Relaxed structures from a DFT study of TaN (P-6m2); WC-type structure, under a constant hydrostatic tension of 2 GPa, in shear on (0001) along [1-100]

They can include metastable forms, forms that only their symmetry keeps from distorting, and reference structures, such as a clean host or a free molecule. Many lattices were held, and may come from another functional.

The crystal (TaN), relaxed in r2SCAN with the lattice free, under a hydrostatic tension of 2 GPa:
{"group": "P-6m2", "cell": {"a": 2.942, "c": 2.889}, "sites": [["N", "1d", "1/3", "2/3", 0.5], ["Ta", "1a", 0, 0, 0]]}

The crystal (TaN), relaxed in r2SCAN with its shear strain held at 1.4% and its other strains free, under a hydrostatic tension of 2 GPa:
{"group": "Cm", "cell": {"a": 5.096, "b": 2.942, "c": 2.89, "beta": 90.8}, "sites": [["N", "2a", 0.1666, 0.5, 0.5], ["Ta", "2a", 0, 0, 0]]}

The crystal (TaN), relaxed in r2SCAN with its shear strain held at 3.5% and its other strains free, under a hydrostatic tension of 2 GPa:
{"group": "Cm", "cell": {"a": 5.098, "b": 2.942, "c": 2.893, "beta": 92.0}, "sites": [["N", "2a", 0.1665, 0.5, 0.5], ["Ta", "2a", 0.0002, 0, 0]]}

The crystal (TaN), relaxed in r2SCAN with its shear strain held at 7% and its other strains free, under a hydrostatic tension of 2 GPa:
{"group": "Cm", "cell": {"a": 5.105, "b": 2.941, "c": 2.903, "beta": 93.99}, "sites": [["N", "2a", 0.1657, 0.5, 0.5003], ["Ta", "2a", 0.0009, 0, 0.9997]]}

The crystal (TaN), relaxed in r2SCAN with its shear strain held at 10.5% and its other strains free, under a hydrostatic tension of 2 GPa:
{"group": "Cm", "cell": {"a": 5.121, "b": 2.939, "c": 2.92, "beta": 95.96}, "sites": [["N", "2a", 0.1644, 0.5, 0.5016], ["Ta", "2a", 0.0023, 0, 0.9984]]}

The crystal (TaN), relaxed in r2SCAN with its shear strain held at 14% and its other strains free, under a hydrostatic tension of 2 GPa:
{"group": "Cm", "cell": {"a": 5.154, "b": 2.929, "c": 2.943, "beta": 97.9}, "sites": [["N", "2a", 0.3387, 0, 0.4944], ["Ta", "2a", 0.4946, 0.5, 0.0056]]}

The crystal (TaN), relaxed in r2SCAN with its shear strain held at 17.5% and its other strains free, under a hydrostatic tension of 2 GPa:
{"group": "Cm", "cell": {"a": 5.205, "b": 2.916, "c": 2.969, "beta": 99.81}, "sites": [["N", "2a", 0.343, 0, 0.4882], ["Ta", "2a", 0.4903, 0.5, 0.0118]]}

The crystal (TaN), relaxed in r2SCAN with its shear strain held at 21% and its other strains free, under a hydrostatic tension of 2 GPa:
{"group": "Cm", "cell": {"a": 5.262, "b": 2.904, "c": 2.996, "beta": 101.68}, "sites": [["N", "2a", 0.3473, 0, 0.4822], ["Ta", "2a", 0.486, 0.5, 0.0178]]}

The crystal (TaN), relaxed in r2SCAN with its shear strain held at 12.25% and its other strains free, under a hydrostatic tension of 2 GPa:
{"group": "Cm", "cell": {"a": 5.137, "b": 2.934, "c": 2.931, "beta": 96.94}, "sites": [["N", "2a", 0.163, 0.5, 0.5035], ["Ta", "2a", 0.0037, 0, 0.9965]]}

The crystal (TaN), relaxed in r2SCAN with its shear strain held at 15.77% and its other strains free, under a hydrostatic tension of 2 GPa:
{"group": "Cm", "cell": {"a": 5.178, "b": 2.923, "c": 2.956, "beta": 98.87}, "sites": [["N", "2a", 0.3408, 0, 0.4914], ["Ta", "2a", 0.4926, 0.5, 0.0086]]}

The crystal (TaN), relaxed in PBEsol with the lattice free, under a hydrostatic tension of 2 GPa:
{"group": "P-6m2", "cell": {"a": 2.931, "c": 2.877}, "sites": [["N", "1d", "1/3", "2/3", 0.5], ["Ta", "1a", 0, 0, 0]]}

The crystal (TaN), relaxed in PBEsol with its shear strain held at 1.4% and its other strains free, under a hydrostatic tension of 2 GPa:
{"group": "Cm", "cell": {"a": 5.077, "b": 2.931, "c": 2.877, "beta": 90.8}, "sites": [["N", "2a", 0.1666, 0.5, 0.5], ["Ta", "2a", 0, 0, 0]]}

The crystal (TaN), relaxed in PBEsol with its shear strain held at 3.5% and its other strains free, under a hydrostatic tension of 2 GPa:
{"group": "Cm", "cell": {"a": 5.079, "b": 2.931, "c": 2.88, "beta": 92.0}, "sites": [["N", "2a", 0.1664, 0.5, 0.5], ["Ta", "2a", 0.0002, 0, 0]]}

The crystal (TaN), relaxed in PBEsol with its shear strain held at 7% and its other strains free, under a hydrostatic tension of 2 GPa:
{"group": "Cm", "cell": {"a": 5.086, "b": 2.931, "c": 2.89, "beta": 94.0}, "sites": [["N", "2a", 0.1657, 0.5, 0.5003], ["Ta", "2a", 0.0009, 0, 0.9997]]}

The crystal (TaN), relaxed in PBEsol with its shear strain held at 10.5% and its other strains free, under a hydrostatic tension of 2 GPa:
{"group": "Cm", "cell": {"a": 5.103, "b": 2.928, "c": 2.907, "beta": 95.96}, "sites": [["N", "2a", 0.1641, 0.5, 0.5018], ["Ta", "2a", 0.0025, 0, 0.9982]]}

The crystal (TaN), relaxed in PBEsol with its shear strain held at 14% and its other strains free, under a hydrostatic tension of 2 GPa:
{"group": "Cm", "cell": {"a": 5.136, "b": 2.919, "c": 2.929, "beta": 97.9}, "sites": [["N", "2a", 0.339, 0, 0.494], ["Ta", "2a", 0.4944, 0.5, 0.006]]}

The crystal (TaN), relaxed in PBEsol with its shear strain held at 17.5% and its other strains free, under a hydrostatic tension of 2 GPa:
{"group": "Cm", "cell": {"a": 5.188, "b": 2.905, "c": 2.954, "beta": 99.81}, "sites": [["N", "2a", 0.3434, 0, 0.4875], ["Ta", "2a", 0.4899, 0.5, 0.0125]]}

The crystal (TaN), relaxed in PBEsol with its shear strain held at 12.25% and its other strains free, under a hydrostatic tension of 2 GPa:
{"group": "Cm", "cell": {"a": 5.117, "b": 2.924, "c": 2.917, "beta": 96.94}, "sites": [["N", "2a", 0.1627, 0.5, 0.5037], ["Ta", "2a", 0.0039, 0, 0.9963]]}

The crystal (TaN), relaxed in PBEsol with its shear strain held at 15.24% and its other strains free, under a hydrostatic tension of 2 GPa:
{"group": "Cm", "cell": {"a": 5.152, "b": 2.915, "c": 2.938, "beta": 98.58}, "sites": [["N", "2a", 0.3405, 0, 0.4919], ["Ta", "2a", 0.4929, 0.5, 0.0081]]}

The crystal (TaN), relaxed in RPBE with the lattice free, under a hydrostatic tension of 2 GPa:
{"group": "P-6m2", "cell": {"a": 2.971, "c": 2.918}, "sites": [["N", "1d", "1/3", "2/3", 0.5], ["Ta", "1a", 0, 0, 0]]}

The crystal (TaN), relaxed in RPBE with its shear strain held at 1.4% and its other strains free, under a hydrostatic tension of 2 GPa:
{"group": "Cm", "cell": {"a": 5.146, "b": 2.971, "c": 2.919, "beta": 90.8}, "sites": [["N", "2a", 0.1666, 0.5, 0.5], ["Ta", "2a", 0, 0, 0]]}

The crystal (TaN), relaxed in RPBE with its shear strain held at 3.5% and its other strains free, under a hydrostatic tension of 2 GPa:
{"group": "Cm", "cell": {"a": 5.148, "b": 2.971, "c": 2.922, "beta": 92.0}, "sites": [["N", "2a", 0.1665, 0.5, 0.5], ["Ta", "2a", 0.0002, 0, 0]]}

The crystal (TaN), relaxed in RPBE with its shear strain held at 7% and its other strains free, under a hydrostatic tension of 2 GPa:
{"group": "Cm", "cell": {"a": 5.156, "b": 2.97, "c": 2.932, "beta": 93.99}, "sites": [["N", "2a", 0.1657, 0.5, 0.5003], ["Ta", "2a", 0.001, 0, 0.9997]]}

The crystal (TaN), relaxed in RPBE with its shear strain held at 10.5% and its other strains free, under a hydrostatic tension of 2 GPa:
{"group": "Cm", "cell": {"a": 5.175, "b": 2.967, "c": 2.949, "beta": 95.96}, "sites": [["N", "2a", 0.1641, 0.5, 0.5018], ["Ta", "2a", 0.0025, 0, 0.9982]]}

The crystal (TaN), relaxed in RPBE with its shear strain held at 14% and its other strains free, under a hydrostatic tension of 2 GPa:
{"group": "Cm", "cell": {"a": 5.212, "b": 2.956, "c": 2.971, "beta": 97.9}, "sites": [["N", "2a", 0.3391, 0, 0.4935], ["Ta", "2a", 0.4943, 0.5, 0.0065]]}

The crystal (TaN), relaxed in RPBE with its shear strain held at 17.5% and its other strains free, under a hydrostatic tension of 2 GPa:
{"group": "Cm", "cell": {"a": 5.268, "b": 2.943, "c": 2.997, "beta": 99.81}, "sites": [["N", "2a", 0.3436, 0, 0.487], ["Ta", "2a", 0.4898, 0.5, 0.013]]}

The crystal (TaN), relaxed in RPBE with its shear strain held at 12.25% and its other strains free, under a hydrostatic tension of 2 GPa:
{"group": "Cm", "cell": {"a": 5.192, "b": 2.962, "c": 2.96, "beta": 96.94}, "sites": [["N", "2a", 0.1627, 0.5, 0.5039], ["Ta", "2a", 0.004, 0, 0.9961]]}

The crystal (TaN), relaxed in RPBE with its shear strain held at 16.32% and its other strains free, under a hydrostatic tension of 2 GPa:
{"group": "Cm", "cell": {"a": 5.248, "b": 2.948, "c": 2.988, "beta": 99.17}, "sites": [["N", "2a", 0.3421, 0, 0.4891], ["Ta", "2a", 0.4912, 0.5, 0.0109]]}

The crystal (TaN), relaxed in RPBE with its shear strain held at 15.14% and its other strains free, under a hydrostatic tension of 2 GPa:
{"group": "Cm", "cell": {"a": 5.229, "b": 2.952, "c": 2.98, "beta": 98.53}, "sites": [["N", "2a", 0.3405, 0, 0.4915], ["Ta", "2a", 0.4929, 0.5, 0.0085]]}
